Relaxed point defects in CsSmS2 (R-3m)

Each is one defect in a periodic cell, named by the atoms that it adds and removes. Nearby atoms may have rearranged, and its site needn't be the most stable one. Unless it was free, the lattice is the bulk crystal's, which may come from another functional.

P in place of one S atom (Cs12PS23Sm12, charge +1), relaxed in r2SCAN+rVV10:
48
Lattice="-8.2921 2.3937 -8.0429 -2.073 -8.378 -8.0429 -10.3651 1.1969 8.0429" pbc="T T T"
S -11.941 -5.086 -12.895
Sm -10.139 -3.208 -12.018
P -10.799 -5.74 -11.054
S -6.297 -5.987 -10.569
S -12.424 -2.274 -10.568
S -8.152 -2.27 -10.492
Cs -8.351 -4.781 -8.062
Cs -12.503 -4.735 -8.083
Cs -10.378 -1.211 -8.051
Cs -16.595 -4.792 -8.048
Cs -8.303 2.367 -8
S -12.548 -0.102 -5.597
S -8.203 -7.181 -5.541
S -6.181 -3.698 -5.537
S -14.538 -3.615 -5.536
S -10.368 -3.626 -5.543
S -18.625 -3.497 -5.537
S -8.337 -0.12 -5.55
Sm -8.253 -2.475 -4.054
Sm -6.293 1.25 -4.13
Sm -14.558 -5.994 -4.025
Sm -10.335 -5.991 -4.046
Sm -12.486 -2.523 -4.036
Sm -16.556 -2.377 -4.033
Sm -4.177 -2.334 -4.037
Sm -10.551 0.776 -3.996
Sm -14.539 1.178 -4.041
Sm -6.173 -6.032 -3.92
S -12.447 -4.85 -2.521
S -8.24 -4.853 -2.529
S -10.36 -1.408 -2.462
S -14.481 -1.235 -2.524
S -2.078 -1.178 -2.525
S -6.263 -1.12 -2.549
S -12.503 2.306 -2.53
S -16.575 2.419 -2.519
Cs -14.49 -3.638 -0.032
Cs -10.355 -3.645 0.007
Cs -6.29 -3.577 -0.034
Cs -16.51 -0.004 0.018
Cs -12.441 0.036 -0.016
Cs -4.133 -0.03 -0.047
Cs -8.324 0.076 -0.031
S -8.326 -2.358 2.494
S -12.441 -2.246 2.452
S -14.554 1.244 2.499
S -10.362 1.254 2.495
Sm -10.319 -1.073 4.003

P in place of one S atom (Cs12PS23Sm12, charge +3), loosely relaxed in r2SCAN+rVV10:
48
Lattice="-8.2921 2.3937 -8.0429 -2.073 -8.378 -8.0429 -10.3651 1.1969 8.0429" pbc="T T T"
S -12.272 -4.99 -13.264
Sm -10.289 -3.238 -12.052
P -11.922 -5.514 -11.18
S -6.267 -6.023 -10.543
S -8.272 -2.349 -10.514
Cs -10.338 -1.206 -8.084
Cs -16.558 -4.768 -8.03
Cs -8.292 -4.795 -7.974
Cs -12.395 -4.581 -7.836
S -12.645 -0.184 -5.648
S -8.166 -0.103 -5.57
S -8.172 -7.216 -5.468
S -14.567 -3.622 -5.481
S -10.318 -3.59 -5.466
S -6.166 -3.612 -5.533
S -18.77 -3.589 -5.382
Sm -10.456 0.564 -4.382
Sm -14.604 1.092 -4.121
Sm -6.057 1.111 -4.149
Sm -14.472 -6 -3.982
Sm -10.312 -6.007 -4.019
Sm -6.206 -5.872 -3.989
Sm -12.5 -2.537 -3.981
Sm -8.219 -2.466 -3.993
Sm -16.608 -2.43 -3.973
Sm -4.129 -2.317 -4.01
S -12.409 -4.853 -2.487
S -8.252 -4.832 -2.513
S -4.159 -4.613 -2.517
S -10.347 -1.317 -2.507
S -14.493 -1.199 -2.517
S -2.044 -1.184 -2.501
S -6.214 -1.114 -2.519
S -16.492 2.369 -2.519
S -11.866 2.467 -2.504
Cs -10.353 -3.653 0.025
Cs -14.483 -3.639 -0.012
Cs -6.322 -3.6 -0.049
Cs -16.512 -0.042 -0.032
Cs -12.387 0.035 -0.031
Cs -8.302 0.044 0.005
Cs -4.105 -0.027 -0.009
Cs -18.594 3.548 -0.002
S -8.323 -2.399 2.525
S -12.419 -2.274 2.486
S -14.465 1.235 2.469
S -10.33 1.231 2.518
Sm -10.325 -1.097 4.052

P in place of one S atom (Cs12PS23Sm12, charge +2, atomic moments summing to 0.5 μB), relaxed in r2SCAN+rVV10:
48
Lattice="-8.2921 2.3937 -8.0429 -2.073 -8.378 -8.0429 -10.3651 1.1969 8.0429" pbc="T T T"
S -11.99 -5.058 -12.992
Sm -10.128 -3.126 -12.091
P -10.939 -5.652 -11.214
S -6.292 -6.002 -10.563
S -12.384 -2.327 -10.572
S -8.172 -2.273 -10.501
Cs -16.591 -4.792 -8.048
Cs -8.313 -4.767 -8.02
Cs -12.472 -4.744 -8.036
Cs -10.358 -1.199 -8.049
Cs -8.278 2.356 -8.022
S -12.598 -0.133 -5.625
S -8.206 -7.183 -5.524
S -6.185 -3.683 -5.517
S -14.547 -3.631 -5.535
S -10.364 -3.612 -5.526
S -18.672 -3.54 -5.471
S -8.328 -0.064 -5.496
Sm -10.621 0.731 -4.065
Sm -6.168 1.164 -4.134
Sm -14.519 -5.991 -4.003
Sm -10.338 -5.992 -4.043
Sm -12.507 -2.533 -4.026
Sm -8.259 -2.459 -4.039
Sm -16.553 -2.382 -4.016
Sm -4.174 -2.356 -4.011
Sm -14.553 1.171 -4.032
Sm -6.214 -6.001 -3.915
S -12.44 2.307 -2.553
S -12.436 -4.848 -2.507
S -8.255 -4.839 -2.524
S -10.375 -1.391 -2.468
S -14.493 -1.233 -2.514
S -2.073 -1.186 -2.525
S -6.244 -1.128 -2.532
S -16.557 2.42 -2.509
Cs -10.35 -3.658 0.012
Cs -14.488 -3.624 -0.026
Cs -6.296 -3.606 -0.037
Cs -16.525 -0.007 0.019
Cs -8.318 0.017 0.018
Cs -4.122 -0.032 -0.028
Cs -12.445 0.06 -0.038
S -12.438 -2.179 2.427
S -8.324 -2.377 2.508
S -14.533 1.229 2.507
S -10.358 1.256 2.495
Sm -10.301 -1.056 4.014

P in place of one S atom (Cs23PS45Sm23, charge -1), relaxed in r2SCAN+rVV10:
92
Lattice="10.3651 10.7718 0 12.4382 -2.3937 8.0429 12.4382 -4.7875 -8.0429" pbc="T T T"
Cs 12.438 -4.784 -8.037
S 10.342 -3.576 -5.549
S 14.531 -3.577 -5.547
S 12.432 0.023 -5.533
S 16.584 0.002 -5.538
S 20.732 -0.016 -5.537
S 18.637 3.582 -5.542
S 22.805 3.566 -5.549
Sm 12.438 -2.452 -3.983
Sm 8.3 -2.398 -4.029
Sm 16.578 -2.394 -4.028
Sm 20.732 -2.397 -4.023
Sm 10.375 1.19 -4.029
Sm 14.502 1.189 -4.04
Sm 18.663 1.211 -4.041
Sm 22.804 1.204 -4.034
Sm 16.597 4.785 -4.042
Sm 20.782 4.817 -3.987
Sm 24.828 4.817 -3.984
S 16.62 -4.777 -2.522
S 20.738 -4.788 -2.52
S 6.216 -1.192 -2.522
S 10.342 -1.171 -2.523
S 14.537 -1.167 -2.524
S 18.666 -1.194 -2.532
S 22.812 -1.204 -2.531
S 8.291 2.402 -2.516
S 12.443 2.398 -2.52
S 16.587 2.398 -2.534
S 20.726 2.36 -2.529
S 24.89 2.355 -2.532
S 29.023 2.389 -2.524
S 14.51 5.984 -2.525
S 18.625 5.992 -2.53
P 22.806 5.983 -2.483
Cs 14.541 -3.571 0.002
Cs 18.669 -3.58 -0.004
Cs 22.813 -3.579 0.003
Cs 26.938 -3.576 0.002
Cs 4.148 -0.001 0.005
Cs 8.288 0.006 0.001
Cs 12.445 -0.017 -0.009
Cs 16.605 0.015 -0.004
Cs 20.74 -0.006 -0.003
Cs 24.873 -0.003 -0.004
Cs 29 -0.002 -0.008
Cs 6.212 3.594 -0.005
Cs 10.372 3.588 -0.005
Cs 14.526 3.588 -0.008
Cs 18.683 3.598 -0.013
Cs 22.807 3.562 0
Cs 26.926 3.6 -0.012
Cs 31.08 3.582 0.002
Cs 8.277 7.176 0.003
Cs 12.451 7.177 0.003
Cs 16.585 7.178 -0.001
Cs 20.709 7.192 0.001
S 12.443 -2.39 2.534
S 16.593 -2.382 2.535
S 20.722 -2.382 2.517
S 6.228 1.2 2.512
S 10.372 1.191 2.517
S 14.517 1.19 2.517
S 18.663 1.202 2.522
S 22.799 1.202 2.532
S 26.934 1.208 2.512
S 12.444 4.773 2.507
S 16.601 4.779 2.514
S 20.733 4.787 2.534
S 24.872 4.794 2.533
S 29.006 4.799 2.509
S 14.534 8.369 2.506
S 18.663 8.379 2.533
Sm 10.365 -1.197 4.029
Sm 14.514 -1.198 4.029
Sm 18.662 -1.191 4.029
Sm 12.443 2.393 4.017
Sm 16.585 2.396 4.018
Sm 20.735 2.394 4.028
Sm 24.877 2.398 4.023
Sm 14.511 5.998 4.002
Sm 18.661 5.986 4.024
Sm 22.803 5.988 4.025
Sm 26.949 5.986 4.025
Sm 16.572 9.574 4.014
S 12.443 0.002 5.523
S 16.584 0.007 5.524
S 14.514 3.588 5.509
S 18.653 3.59 5.523
S 22.803 3.596 5.529
S 20.731 7.181 5.53
S 24.875 7.182 5.528

P in place of one S atom (Cs23PS45Sm23, atomic moments summing to 0.5 μB), relaxed in r2SCAN+rVV10:
92
Lattice="10.3651 10.7718 0 12.4382 -2.3937 8.0429 12.4382 -4.7875 -8.0429" pbc="T T T"
Cs 22.796 5.981 -8.038
S 10.379 -3.587 -5.503
S 14.473 -3.611 -5.475
S 12.427 0.035 -5.516
S 16.577 -0.017 -5.522
S 20.729 -0.004 -5.52
S 18.619 3.566 -5.543
S 22.809 3.598 -5.51
Sm 8.29 -2.394 -4.013
Sm 16.573 -2.4 -3.995
Sm 20.725 -2.397 -4.021
Sm 12.429 -2.324 -4.003
Sm 10.35 1.224 -4.017
Sm 14.52 1.209 -4.017
Sm 18.65 1.188 -4.021
Sm 22.801 1.194 -4.019
Sm 24.934 4.742 -4.015
Sm 16.583 4.797 -4.024
Sm 20.682 4.76 -4.044
S 16.619 -4.796 -2.513
S 20.743 -4.789 -2.521
S 6.219 -1.198 -2.511
S 10.344 -1.16 -2.516
S 14.521 -1.16 -2.512
S 18.657 -1.2 -2.516
S 22.799 -1.201 -2.521
S 8.286 2.407 -2.513
S 12.439 2.402 -2.524
S 16.589 2.406 -2.524
S 20.722 2.378 -2.523
S 24.894 2.359 -2.518
S 29.029 2.389 -2.521
S 14.509 5.986 -2.522
S 18.643 5.986 -2.521
P 22.816 5.987 -2.526
Cs 14.566 -3.556 0.008
Cs 18.666 -3.588 0.001
Cs 22.798 -3.589 0.003
Cs 26.94 -3.602 0.009
Cs 4.134 -0.004 0.008
Cs 8.282 0.01 0.008
Cs 12.439 0.001 0.001
Cs 16.59 0.01 0.002
Cs 20.727 0 0.002
Cs 24.873 -0.001 0.001
Cs 29.01 -0.01 -0.005
Cs 6.22 3.598 0.003
Cs 10.367 3.596 0.002
Cs 14.514 3.591 0.001
Cs 18.666 3.592 -0.005
Cs 22.808 3.575 0.001
Cs 26.951 3.596 -0.001
Cs 31.097 3.593 0.001
Cs 8.295 7.177 0.001
Cs 12.442 7.175 0.002
Cs 16.594 7.168 -0.005
Cs 20.713 7.198 0.003
S 12.445 -2.392 2.52
S 16.592 -2.387 2.532
S 20.728 -2.391 2.529
S 6.204 1.202 2.521
S 10.364 1.197 2.524
S 14.512 1.196 2.526
S 18.658 1.195 2.528
S 22.798 1.213 2.517
S 26.946 1.204 2.522
S 12.439 4.783 2.526
S 16.594 4.775 2.521
S 20.734 4.79 2.52
S 24.878 4.796 2.52
S 29.023 4.799 2.52
S 14.547 8.35 2.516
S 18.664 8.377 2.524
Sm 6.231 -1.195 4.027
Sm 10.373 -1.198 4.023
Sm 14.515 -1.196 4.026
Sm 18.658 -1.197 4.033
Sm 12.438 2.391 4.026
Sm 16.587 2.389 4.027
Sm 20.728 2.4 4.024
Sm 24.875 2.402 4.02
Sm 14.526 5.963 4.022
Sm 18.661 5.98 4.023
Sm 22.806 5.988 4.02
Sm 26.951 5.988 4.026
S 12.441 -0.002 5.526
S 16.585 0 5.531
S 14.513 3.578 5.528
S 18.659 3.591 5.525
S 22.805 3.596 5.519
S 20.733 7.18 5.522
S 24.876 7.181 5.525
